Relaxed structures from a DFT study of a free-standing (100) film of 8 cation layers cut from tetragonal (P42/nmc) HfO2; indexed on a 3.6 × 3.6 × 5.2 Å cell, with 2 × (O replaced by 2 F) on each face per 37 Å² cell

They can include metastable forms, forms that only their symmetry keeps from distorting, and reference structures, such as a clean host or a free molecule. Many lattices were held, and may come from another functional. Learned potentials proposed many of the starting structures, and made any amorphous part.

A film (8 F, 16 Hf and 28 O atoms), relaxed in r2SCAN+rVV10:
52
Lattice="5.1571 0 0 0 7.1306 0 0 0 30" pbc="T T F"
F 2.776 3.562 6.994
F 2.8 7.128 6.997
F 3.932 1.787 8.765
Hf 2.368 3.561 8.834
F 3.931 5.339 8.765
Hf 2.369 7.126 8.832
O 1.381 1.777 8.909
O 1.381 5.345 8.909
Hf 5.099 1.778 10.527
O 3.579 3.563 10.506
Hf 5.099 5.344 10.527
O 3.58 7.128 10.499
O 0.959 3.561 10.642
O 0.959 7.126 10.647
O 1.503 1.78 12.337
O 4.073 1.776 12.325
Hf 2.54 3.561 12.337
O 1.503 5.343 12.337
O 4.073 5.348 12.325
Hf 2.54 7.126 12.336
Hf 5.13 1.778 14.098
O 1.013 3.561 14.108
O 3.591 3.562 14.11
Hf 5.13 5.344 14.098
O 1.014 7.127 14.105
O 3.59 7.127 14.112
O 1.522 1.779 15.893
O 4.102 1.78 15.89
Hf 2.564 3.562 15.903
O 1.522 5.345 15.893
O 4.102 5.343 15.89
Hf 2.564 7.127 15.903
Hf 5.156 1.779 17.663
O 1.036 3.562 17.662
O 3.624 3.561 17.675
Hf 5.157 5.344 17.663
O 1.036 7.127 17.664
O 3.624 7.127 17.675
O 1.584 1.78 19.355
O 1.584 5.345 19.356
O 4.12 1.777 19.499
Hf 2.601 3.563 19.475
O 4.12 5.343 19.498
Hf 2.601 7.128 19.475
O 1.163 3.563 21.092
O 1.163 7.128 21.092
Hf 0.175 1.78 21.168
F 3.769 3.56 21.236
Hf 0.175 5.346 21.167
F 3.77 7.124 21.236
F 4.915 1.778 23.006
F 4.916 5.343 23.005

A film (8 F, 16 Hf and 28 O atoms), relaxed in r2SCAN+rVV10:
52
Lattice="5.1571 0 0 0 7.1306 0 0 0 30.1" pbc="T T F"
F 2.909 0.261 7.021
F 1.918 3.75 7.052
F 0.724 5.844 8.454
F 4.119 2.168 8.577
Hf 2.502 3.394 8.814
Hf 2.357 7.012 8.787
O 3.386 5.237 8.975
O 1.452 1.665 9.055
O 3.714 0.234 10.333
O 1.113 3.836 10.316
Hf 4.884 5.363 10.355
Hf 0.024 1.776 10.563
O 3.763 3.396 10.671
O 1.099 6.902 10.712
O 1.478 1.875 12.109
O 4.094 5.481 12.213
Hf 2.564 7.127 12.33
O 4.064 1.614 12.422
Hf 2.589 3.578 12.353
O 1.599 5.282 12.609
O 1.088 0.092 14.011
Hf 5.123 1.762 14.142
O 3.673 3.608 14.073
Hf 0.033 5.38 14.081
O 1.059 3.47 14.181
O 3.635 7 14.175
O 1.537 5.37 15.814
O 4.126 1.726 15.908
Hf 2.576 3.59 15.855
O 4.15 5.292 15.92
O 1.58 1.76 15.989
Hf 2.627 7.11 15.968
O 3.644 3.544 17.622
Hf 0.061 1.791 17.68
O 1.099 3.599 17.702
Hf 5.138 5.343 17.707
O 1.04 7.102 17.7
O 3.634 7.014 17.757
O 4.071 1.832 19.395
Hf 2.642 3.566 19.388
O 1.498 1.803 19.464
O 4.187 5.085 19.535
Hf 2.616 0.071 19.592
O 1.619 5.375 19.555
F 0.916 3.581 21.112
O 3.921 7.118 21.141
Hf 5.154 1.661 21.217
Hf 0.135 5.583 21.217
O 1.284 0.088 21.285
F 3.455 3.242 21.28
F 4.986 5.118 23.016
F 5.046 1.913 23.079

A film (8 F, 16 Hf and 28 O atoms), relaxed in r2SCAN+rVV10:
52
Lattice="5.1571 0 0 0 7.1306 0 0 0 30" pbc="T T F"
F 2.829 3.565 6.976
F 2.802 7.129 6.977
F 3.96 1.773 8.747
F 3.96 5.356 8.747
Hf 2.397 0 8.818
Hf 2.398 3.566 8.81
O 1.41 1.786 8.89
O 1.409 5.345 8.892
Hf 5.127 1.783 10.508
O 3.609 3.565 10.477
Hf 5.128 5.35 10.511
O 3.608 7.129 10.49
O 0.986 0.002 10.62
O 0.989 3.565 10.632
Hf 2.57 0.004 12.325
O 1.53 1.783 12.323
O 4.102 1.786 12.305
Hf 2.568 3.565 12.308
O 4.099 5.338 12.31
O 1.533 5.352 12.314
O 1.046 0.002 14.091
O 3.614 0.008 14.09
Hf 5.155 1.774 14.085
O 3.628 3.547 14.093
O 1.041 3.571 14.083
Hf 0.004 5.364 14.078
Hf 2.573 3.582 15.836
O 4.13 1.722 15.892
O 1.558 1.801 15.869
O 1.542 5.346 15.882
O 4.135 5.387 15.856
Hf 2.607 7.126 15.926
O 1.046 0.021 17.622
Hf 0.039 1.799 17.64
O 3.648 3.611 17.577
O 1.084 3.58 17.704
Hf 5.153 5.369 17.667
O 3.631 7.026 17.73
O 4.067 1.865 19.347
Hf 2.631 3.591 19.349
O 1.506 1.806 19.464
O 4.159 5.13 19.506
O 1.586 5.407 19.466
Hf 2.626 0.077 19.565
O 3.925 0.03 21.113
F 0.932 3.62 21.055
Hf 0.019 1.681 21.166
F 3.47 3.268 21.236
Hf 0.116 5.599 21.184
O 1.286 0.079 21.259
F 5.113 1.969 23.024
F 4.936 5.129 22.976

A film (8 F, 16 Hf and 28 O atoms), relaxed in r2SCAN+rVV10:
52
Lattice="5.1571 0 0 0 7.1306 0 0 0 30.2" pbc="T T F"
F 2.997 0.406 6.978
F 1.888 3.922 7.041
F 0.7 6.118 8.432
F 4.155 2.379 8.546
Hf 2.419 0.033 8.735
Hf 2.501 3.537 8.784
O 1.479 1.779 9.04
O 3.382 5.364 8.983
O 1.036 3.985 10.138
O 3.808 0.417 10.25
Hf 4.9 5.524 10.331
Hf 0.073 1.975 10.54
O 3.77 3.514 10.732
O 1.208 6.991 10.731
O 1.506 2.077 12.015
Hf 2.595 0.107 12.24
O 4.102 5.722 12.183
O 4.051 1.63 12.542
Hf 2.784 3.602 12.518
O 1.643 5.276 12.64
O 4.213 3.757 13.948
O 1.46 0.302 13.966
Hf 0.195 5.44 14.041
Hf 0.003 1.812 14.293
O 1.529 3.316 14.363
O 4.067 6.99 14.453
O 3.747 1.95 15.786
O 1.118 5.589 15.857
Hf 2.622 7.105 15.907
Hf 2.416 3.479 16.193
O 3.593 5.148 16.236
O 1.178 1.485 16.253
O 0.944 3.637 17.569
O 3.684 0.15 17.674
Hf 4.97 5.311 17.715
Hf 5.144 1.677 17.948
O 3.638 3.202 18.042
O 1.061 6.849 18.208
O 1.356 1.932 19.482
O 3.949 5.402 19.481
Hf 2.496 6.948 19.678
Hf 2.823 3.395 19.886
O 3.912 1.371 19.966
O 1.519 4.931 20.062
O 1.087 0.008 21.173
O 4.336 3.556 21.238
Hf 0.065 5.381 21.432
Hf 0.147 1.757 21.471
F 3.559 6.525 21.667
F 1.861 2.809 21.782
F 4.717 1.368 23.222
F 0.682 5.001 23.174
